Relaxed structures from a DFT study of acetic acid adsorbed on hydroxylated wurtzite ZnO(10-10), with 3.0 terminal OH, 3.0 bridging OH and 3.0 H2O per nm²

They can include metastable forms and reference structures, such as a clean host or a free molecule. Learned potentials proposed many of the starting structures, and made any amorphous part.

A slab (C2H36O82Zn64), relaxed in r2SCAN+rVV10 with the first 88 atoms held:
184
Lattice="12.9027 0 0 0 10.3924 0 0 0 35" pbc="T T F"
H 1.854 4.167 5.003
H 8.318 4.17 5.008
H 1.847 9.373 5
H 8.319 9.37 5.009
H 6.069 4.037 5.57
H 12.515 4.037 5.569
H 6.075 9.238 5.571
H 12.517 9.236 5.568
O 1.286 4.003 5.761
O 5.088 4.026 5.765
O 7.744 4.007 5.762
O 11.533 4.026 5.764
O 1.282 9.206 5.76
O 5.092 9.226 5.764
O 7.747 9.205 5.763
O 11.533 9.224 5.76
H 4.942 3.122 6.176
H 11.389 3.121 6.174
H 4.946 8.321 6.171
H 11.388 8.32 6.169
H 1.544 2.453 6.562
H 7.999 2.456 6.565
H 1.546 7.647 6.561
H 8.002 7.651 6.565
O 4.84 1.925 7.349
O 11.291 1.925 7.347
Zn 1.596 5.087 7.326
Zn 8.048 5.091 7.327
O 4.841 7.121 7.347
O 11.292 7.121 7.347
Zn 1.595 10.286 7.326
Zn 8.048 10.287 7.33
Zn 4.858 0.016 7.388
Zn 11.307 0.016 7.384
O 1.598 1.899 7.387
O 8.049 1.902 7.389
Zn 4.857 5.213 7.388
Zn 11.308 5.212 7.388
O 1.599 7.095 7.386
O 8.051 7.097 7.39
Zn 3.285 2.573 8.286
Zn 6.37 2.577 8.334
Zn 9.738 2.574 8.288
Zn 12.822 2.575 8.333
O 3.223 4.545 8.29
O 9.675 4.546 8.292
Zn 3.287 7.769 8.285
Zn 6.372 7.772 8.333
Zn 9.739 7.77 8.288
Zn 12.823 7.772 8.332
O 3.223 9.742 8.289
O 9.676 9.742 8.292
O 0.008 4.541 8.365
O 6.46 4.542 8.366
O 0.007 9.737 8.365
O 6.46 9.737 8.367
O 3.217 1.942 10.145
O 9.669 1.943 10.146
O 3.217 7.139 10.144
O 9.669 7.139 10.147
O 0 1.941 10.18
O 6.451 1.942 10.181
Zn 0.002 5.164 10.217
Zn 3.221 5.161 10.169
Zn 6.453 5.164 10.218
Zn 9.673 5.161 10.171
O 0 7.138 10.18
O 6.451 7.138 10.181
Zn 0.001 10.359 10.217
Zn 3.221 10.357 10.169
Zn 6.452 10.36 10.218
Zn 9.673 10.357 10.171
Zn 1.617 2.58 11.08
Zn 4.825 2.575 11.082
Zn 8.068 2.58 11.08
Zn 11.278 2.576 11.082
O 1.624 4.546 11.136
O 4.824 4.545 11.131
O 8.075 4.546 11.136
O 11.277 4.545 11.132
Zn 1.617 7.777 11.079
Zn 4.826 7.771 11.081
Zn 8.068 7.777 11.08
Zn 11.279 7.772 11.082
O 1.623 9.742 11.136
O 4.824 9.74 11.131
O 8.075 9.743 11.136
O 11.276 9.74 11.132
O 1.598 1.965 12.949
O 4.838 1.96 12.955
O 8.047 1.965 12.951
O 11.288 1.96 12.958
Zn 1.609 5.193 12.988
Zn 4.847 5.184 12.981
Zn 8.075 5.184 12.998
Zn 11.285 5.185 12.987
O 1.592 7.161 12.956
O 4.838 7.156 12.952
O 8.053 7.153 12.953
O 11.294 7.155 12.96
Zn 1.611 10.389 12.985
Zn 4.838 10.382 12.982
Zn 8.055 10.388 12.986
Zn 11.289 10.376 12.985
Zn 3.215 2.585 13.879
Zn 6.445 2.579 13.914
Zn 9.662 2.598 13.869
Zn 12.9 2.587 13.903
O -0.001 4.565 13.928
O 3.226 4.557 13.894
O 6.459 4.555 13.923
O 9.683 4.569 13.947
Zn 3.215 7.785 13.871
Zn 6.448 7.777 13.903
Zn 9.669 7.761 13.892
Zn 12.896 7.772 13.929
O 0.007 9.747 13.91
O 9.665 9.735 13.885
O 3.221 9.757 13.904
O 6.45 9.754 13.924
O 3.199 1.965 15.726
O 9.626 1.954 15.709
Zn 3.317 5.201 15.735
O 9.665 7.142 15.75
O 3.208 7.163 15.718
Zn 9.726 10.38 15.723
Zn 3.296 0.002 15.75
O 0.005 1.968 15.774
O 6.429 1.964 15.789
Zn 6.391 5.182 15.782
Zn 9.775 5.183 15.821
Zn 12.834 5.189 15.783
O 6.434 7.155 15.774
O 12.879 7.16 15.821
Zn 6.373 10.385 15.783
Zn 12.855 10.387 15.763
Zn 11.25 2.546 16.663
Zn 4.802 2.635 16.699
O 1.636 4.533 16.663
O 4.838 4.544 16.732
O 8.071 4.506 16.704
Zn 8.052 7.699 16.745
Zn 4.814 7.834 16.692
Zn 11.255 7.846 16.717
O 1.62 9.711 16.692
O 4.827 9.742 16.737
O 8.06 9.701 16.68
O 11.285 9.765 16.664
Zn 1.609 2.528 16.77
Zn 8.051 2.503 16.765
O 11.316 4.485 16.771
Zn 1.625 7.705 16.767
H 1.692 5.083 17.489
H 8.091 5.069 17.527
H 1.662 10.272 17.513
H 8.108 10.259 17.504
H 4.715 0.547 17.917
H 11.144 0.481 17.867
H 4.748 5.746 17.904
H 11.926 4.398 18.116
O 1.906 1.436 18.327
O 8.334 1.396 18.314
O 11.001 1.382 18.295
O 4.565 1.451 18.327
O 1.968 6.629 18.326
O 4.606 6.649 18.318
O 8.271 6.6 18.32
H 10.025 1.399 18.502
H 3.585 1.46 18.524
H 3.621 6.663 18.511
H 9.838 6.958 18.616
O 10.778 7.303 18.56
O 12.526 3.977 18.876
H 1.273 1.595 19.032
H 7.644 6.763 19.03
H 7.754 1.548 19.065
H 11.381 6.721 19.082
H 1.385 6.782 19.077
C 12.89 4.764 19.854
O 12.514 5.925 19.99
H 1.87 3.878 20.265
C 0.949 4.116 20.803
H 0.533 3.175 21.165
H 1.168 4.778 21.635

A slab (C2H36O82Zn64), relaxed in r2SCAN+rVV10 with the first 88 atoms held:
184
Lattice="12.9027 0 0 0 10.3924 0 0 0 35" pbc="T T F"
H 1.854 4.167 5.003
H 8.318 4.17 5.008
H 1.847 9.373 5
H 8.319 9.37 5.009
H 6.069 4.037 5.57
H 12.515 4.037 5.569
H 6.075 9.238 5.571
H 12.517 9.236 5.568
O 1.286 4.003 5.761
O 5.088 4.026 5.765
O 7.744 4.007 5.762
O 11.533 4.026 5.764
O 1.282 9.206 5.76
O 5.092 9.226 5.764
O 7.747 9.205 5.763
O 11.533 9.224 5.76
H 4.942 3.122 6.176
H 11.389 3.121 6.174
H 4.946 8.321 6.171
H 11.388 8.32 6.169
H 1.544 2.453 6.562
H 7.999 2.456 6.565
H 1.546 7.647 6.561
H 8.002 7.651 6.565
O 4.84 1.925 7.349
O 11.291 1.925 7.347
Zn 1.596 5.087 7.326
Zn 8.048 5.091 7.327
O 4.841 7.121 7.347
O 11.292 7.121 7.347
Zn 1.595 10.286 7.326
Zn 8.048 10.287 7.33
Zn 4.858 0.016 7.388
Zn 11.307 0.016 7.384
O 1.598 1.899 7.387
O 8.049 1.902 7.389
Zn 4.857 5.213 7.388
Zn 11.308 5.212 7.388
O 1.599 7.095 7.386
O 8.051 7.097 7.39
Zn 3.285 2.573 8.286
Zn 6.37 2.577 8.334
Zn 9.738 2.574 8.288
Zn 12.822 2.575 8.333
O 3.223 4.545 8.29
O 9.675 4.546 8.292
Zn 3.287 7.769 8.285
Zn 6.372 7.772 8.333
Zn 9.739 7.77 8.288
Zn 12.823 7.772 8.332
O 3.223 9.742 8.289
O 9.676 9.742 8.292
O 0.008 4.541 8.365
O 6.46 4.542 8.366
O 0.007 9.737 8.365
O 6.46 9.737 8.367
O 3.217 1.942 10.145
O 9.669 1.943 10.146
O 3.217 7.139 10.144
O 9.669 7.139 10.147
O 0 1.941 10.18
O 6.451 1.942 10.181
Zn 0.002 5.164 10.217
Zn 3.221 5.161 10.169
Zn 6.453 5.164 10.218
Zn 9.673 5.161 10.171
O 0 7.138 10.18
O 6.451 7.138 10.181
Zn 0.001 10.359 10.217
Zn 3.221 10.357 10.169
Zn 6.452 10.36 10.218
Zn 9.673 10.357 10.171
Zn 1.617 2.58 11.08
Zn 4.825 2.575 11.082
Zn 8.068 2.58 11.08
Zn 11.278 2.576 11.082
O 1.624 4.546 11.136
O 4.824 4.545 11.131
O 8.075 4.546 11.136
O 11.277 4.545 11.132
Zn 1.617 7.777 11.079
Zn 4.826 7.771 11.081
Zn 8.068 7.777 11.08
Zn 11.279 7.772 11.082
O 1.623 9.742 11.136
O 4.824 9.74 11.131
O 8.075 9.743 11.136
O 11.276 9.74 11.132
O 1.587 1.959 12.958
O 4.833 1.961 12.952
O 8.058 1.965 12.954
O 11.29 1.96 12.964
Zn 1.61 5.194 12.988
Zn 4.832 5.191 12.979
Zn 8.062 5.207 12.979
Zn 11.3 5.188 12.984
O 1.594 7.162 12.953
O 4.833 7.163 12.955
O 8.074 7.176 12.963
O 11.296 7.16 12.963
Zn 1.608 10.382 12.986
Zn 4.838 10.383 12.979
Zn 8.062 10.389 12.982
Zn 11.288 10.381 12.981
Zn 3.21 2.592 13.875
Zn 6.444 2.587 13.894
Zn 9.67 2.603 13.881
Zn 12.894 2.579 13.931
O 0.008 4.549 13.919
O 3.221 4.562 13.905
O 6.454 4.561 13.898
O 9.671 4.572 13.895
Zn 3.206 7.774 13.899
Zn 6.449 7.788 13.89
Zn 9.691 7.776 13.925
Zn 12.901 7.755 13.947
O 3.223 9.749 13.892
O 12.897 9.743 13.922
O 6.456 9.765 13.919
O 9.673 9.755 13.91
Zn 9.654 0.026 15.726
O 3.205 1.951 15.716
O 9.65 1.969 15.738
Zn 6.379 5.207 15.747
Zn 9.748 5.235 15.731
Zn 3.32 10.378 15.735
O 12.873 1.943 15.823
O 6.433 1.962 15.766
Zn 3.297 5.216 15.753
Zn 12.863 5.186 15.784
O 0.015 7.151 15.813
O 3.193 7.176 15.75
O 6.447 7.176 15.757
O 9.712 7.206 15.795
Zn 6.37 10.385 15.777
Zn 12.901 10.375 15.753
O 11.243 9.711 16.646
Zn 8.037 2.548 16.73
Zn 4.807 2.641 16.677
Zn 11.251 2.645 16.703
O 1.631 4.489 16.679
O 4.845 4.545 16.704
O 8.066 4.536 16.652
O 11.284 4.551 16.665
Zn 4.819 7.824 16.695
O 1.649 9.725 16.671
O 4.839 9.737 16.742
O 8.052 9.72 16.715
Zn 1.625 2.506 16.761
Zn 8.064 7.704 16.753
Zn 1.597 7.692 16.889
Zn 11.363 7.676 16.929
H 1.734 5.058 17.503
H 8.053 5.102 17.479
H 1.695 10.297 17.485
H 8.084 10.284 17.533
H 11.358 9.974 17.61
H 4.744 0.548 17.894
H 4.846 5.735 17.894
H 10.97 5.547 17.964
O 1.937 1.414 18.324
O 4.602 1.453 18.308
O 8.293 1.472 18.316
O 2.111 6.458 18.317
O 4.7 6.63 18.321
O 8.149 6.569 18.306
O 10.776 6.418 18.418
H 3.624 1.464 18.509
H 3.709 6.597 18.517
O 12.84 8.246 18.453
H 9.818 1.844 18.611
O 10.796 2.105 18.58
H 9.789 6.451 18.55
H 11.284 1.343 18.95
H 7.675 1.632 19.034
H 1.502 6.621 19.044
H 7.479 6.709 18.98
H 1.368 1.571 19.082
O 11.907 10.153 19.108
C 12.749 9.226 19.249
H 1.828 9.206 20.042
C 0.802 9.263 20.413
H 0.634 8.385 21.038
H 0.672 10.162 21.01

A slab (H32O80Zn64), relaxed in r2SCAN+rVV10 with the first 88 atoms held:
176
Lattice="12.9027 0 0 0 10.3924 0 0 0 31" pbc="T T F"
H 1.854 4.167 5.003
H 8.318 4.17 5.008
H 1.847 9.373 5
H 8.319 9.37 5.009
H 6.069 4.037 5.57
H 12.515 4.037 5.569
H 6.075 9.238 5.571
H 12.517 9.236 5.568
O 1.286 4.003 5.761
O 5.088 4.026 5.765
O 7.744 4.007 5.762
O 11.533 4.026 5.764
O 1.282 9.206 5.76
O 5.092 9.226 5.764
O 7.747 9.205 5.763
O 11.533 9.224 5.76
H 4.942 3.122 6.176
H 11.389 3.121 6.174
H 4.946 8.321 6.171
H 11.388 8.32 6.169
H 1.544 2.453 6.562
H 7.999 2.456 6.565
H 1.546 7.647 6.561
H 8.002 7.651 6.565
O 4.84 1.925 7.349
O 11.291 1.925 7.347
Zn 1.596 5.087 7.326
Zn 8.048 5.091 7.327
O 4.841 7.121 7.347
O 11.292 7.121 7.347
Zn 1.595 10.286 7.326
Zn 8.048 10.287 7.33
Zn 4.858 0.016 7.388
Zn 11.307 0.016 7.384
O 1.598 1.899 7.387
O 8.049 1.902 7.389
Zn 4.857 5.213 7.388
Zn 11.308 5.212 7.388
O 1.599 7.095 7.386
O 8.051 7.097 7.39
Zn 3.285 2.573 8.286
Zn 6.37 2.577 8.334
Zn 9.738 2.574 8.288
Zn 12.822 2.575 8.333
O 3.223 4.545 8.29
O 9.675 4.546 8.292
Zn 3.287 7.769 8.285
Zn 6.372 7.772 8.333
Zn 9.739 7.77 8.288
Zn 12.823 7.772 8.332
O 3.223 9.742 8.289
O 9.676 9.742 8.292
O 0.008 4.541 8.365
O 6.46 4.542 8.366
O 0.007 9.737 8.365
O 6.46 9.737 8.367
O 3.217 1.942 10.145
O 9.669 1.943 10.146
O 3.217 7.139 10.144
O 9.669 7.139 10.147
O 0 1.941 10.18
O 6.451 1.942 10.181
Zn 0.002 5.164 10.217
Zn 3.221 5.161 10.169
Zn 6.453 5.164 10.218
Zn 9.673 5.161 10.171
O 0 7.138 10.18
O 6.451 7.138 10.181
Zn 0.001 10.359 10.217
Zn 3.221 10.357 10.169
Zn 6.452 10.36 10.218
Zn 9.673 10.357 10.171
Zn 1.617 2.58 11.08
Zn 4.825 2.575 11.082
Zn 8.068 2.58 11.08
Zn 11.278 2.576 11.082
O 1.624 4.546 11.136
O 4.824 4.545 11.131
O 8.075 4.546 11.136
O 11.277 4.545 11.132
Zn 1.617 7.777 11.079
Zn 4.826 7.771 11.081
Zn 8.068 7.777 11.08
Zn 11.279 7.772 11.082
O 1.623 9.742 11.136
O 4.824 9.74 11.131
O 8.075 9.743 11.136
O 11.276 9.74 11.132
O 1.597 1.962 12.952
O 4.842 1.959 12.956
O 8.049 1.963 12.952
O 11.294 1.959 12.956
Zn 1.608 5.19 12.989
Zn 4.841 5.183 12.984
Zn 8.059 5.19 12.989
Zn 11.292 5.184 12.985
O 1.597 7.159 12.951
O 4.842 7.156 12.956
O 8.049 7.159 12.952
O 11.294 7.156 12.957
Zn 1.607 10.386 12.989
Zn 4.84 10.379 12.984
Zn 8.059 10.386 12.989
Zn 11.292 10.379 12.984
Zn 3.217 2.583 13.876
Zn 6.448 2.58 13.915
Zn 9.668 2.583 13.875
Zn 12.9 2.58 13.916
O 0.002 4.558 13.928
O 3.221 4.555 13.903
O 6.453 4.558 13.928
O 9.672 4.556 13.902
Zn 3.217 7.779 13.875
Zn 6.448 7.776 13.915
Zn 9.668 7.779 13.875
Zn 12.9 7.776 13.915
O 0.002 9.754 13.928
O 3.221 9.752 13.903
O 6.453 9.754 13.927
O 9.672 9.752 13.902
O 3.21 1.959 15.723
O 9.662 1.959 15.723
Zn 3.299 5.19 15.748
Zn 9.75 5.19 15.748
O 3.209 7.155 15.723
O 9.661 7.155 15.723
Zn 3.299 10.386 15.748
Zn 9.75 10.387 15.748
O 6.445 1.964 15.792
O 12.897 1.964 15.793
Zn 6.383 5.188 15.787
Zn 12.834 5.187 15.787
O 6.446 7.161 15.793
O 12.897 7.16 15.793
Zn 6.382 10.383 15.787
Zn 12.834 10.384 15.787
Zn 4.814 2.633 16.699
Zn 11.265 2.632 16.699
O 1.618 4.514 16.692
O 4.832 4.542 16.733
O 8.07 4.515 16.692
O 11.283 4.541 16.733
Zn 4.814 7.829 16.699
Zn 11.265 7.828 16.698
O 1.618 9.71 16.692
O 4.832 9.737 16.733
O 8.07 9.71 16.692
O 11.283 9.737 16.733
Zn 1.62 2.508 16.759
Zn 8.072 2.507 16.758
Zn 1.62 7.704 16.759
Zn 8.072 7.704 16.759
H 1.669 5.07 17.515
H 8.121 5.071 17.515
H 1.669 10.266 17.515
H 8.12 10.267 17.515
H 4.73 0.542 17.91
H 11.181 0.541 17.91
H 4.729 5.738 17.91
H 11.18 5.738 17.91
O 1.929 1.424 18.324
O 4.584 1.446 18.321
O 8.38 1.424 18.323
O 11.034 1.445 18.321
O 1.927 6.62 18.324
O 4.583 6.642 18.321
O 8.379 6.618 18.322
O 11.032 6.642 18.321
H 3.602 1.457 18.515
H 10.053 1.456 18.514
H 3.601 6.654 18.515
H 10.05 6.652 18.513
H 1.357 1.586 19.078
H 7.807 1.585 19.077
H 1.354 6.782 19.078
H 7.807 6.779 19.077
